Relaxed point defects in Na2Pt3Ga5 (Ibam)

Each is one defect in a periodic cell, named by the atoms that it adds and removes. Nearby atoms may have rearranged, and its site needn't be the most stable one. Unless it was free, the lattice is the bulk crystal's, which may come from another functional.

One Ga vacancy (Ga29Na12Pt18), relaxed in r2SCAN:
59
Lattice="-9.7862 0 0 4.8931 6.4077 8.6849 19.5724 0 -17.3698" pbc="T T T"
Ga 14.679 0.028 -15.922
Ga 17.862 1.06 -14.549
Pt 15.589 1.899 -14.489
Na 12.397 2.02 -14.513
Pt 9.833 0.014 -13.051
Ga 14.711 0.012 -13.06
Ga 19.57 2.624 -13.058
Ga 11.598 1.077 -11.589
Pt 13.867 1.909 -11.618
Na 16.917 1.973 -11.613
Ga 4.977 0.043 -10.2
Pt 9.783 0.019 -10.149
Ga 9.787 2.611 -10.135
Ga 14.683 3.792 -10.135
Ga 7.981 1.054 -8.698
Pt 5.705 1.869 -8.673
Na 12.455 1.912 -8.692
Na 17.343 4.438 -8.677
Pt 10.58 4.51 -8.677
Ga 12.835 5.355 -8.682
Pt 0 0.035 -7.237
Ga 9.786 2.604 -7.237
Ga 14.679 3.748 -7.237
Pt 14.679 6.278 -7.237
Ga 1.806 1.054 -5.776
Pt 4.081 1.869 -5.802
Na 7.118 1.912 -5.783
Na 12.015 4.438 -5.797
Pt 8.992 4.51 -5.797
Ga 16.524 5.355 -5.793
Pt 0.003 0.019 -4.325
Ga 4.809 0.043 -4.275
Ga 9.786 2.611 -4.339
Ga 4.89 3.792 -4.34
Ga -1.811 1.077 -2.886
Pt 5.706 1.909 -2.857
Na 2.655 1.973 -2.862
Na 7.558 4.467 -2.913
Pt 10.626 4.519 -2.917
Ga 12.908 5.34 -2.913
Ga -4.925 0.012 -1.414
Pt -0.047 0.014 -1.424
Ga 0.003 2.624 -1.417
Ga 4.869 3.804 -1.408
Pt 8.948 4.619 -0.164
Pt 3.984 1.899 0.014
Na -2.61 2.02 0.038
Ga 6.641 5.313 0.019
Ga 1.71 1.06 0.074
Na 2.149 4.398 0.067
Ga 4.893 3.786 1.447
Ga 9.786 6.342 1.447
Na -2.149 4.398 2.828
Ga 3.145 5.313 2.876
Pt 0.838 4.619 3.059
Ga -4.869 3.804 4.303
Pt -0.84 4.519 5.812
Na 2.228 4.467 5.808
Ga -3.122 5.34 5.808
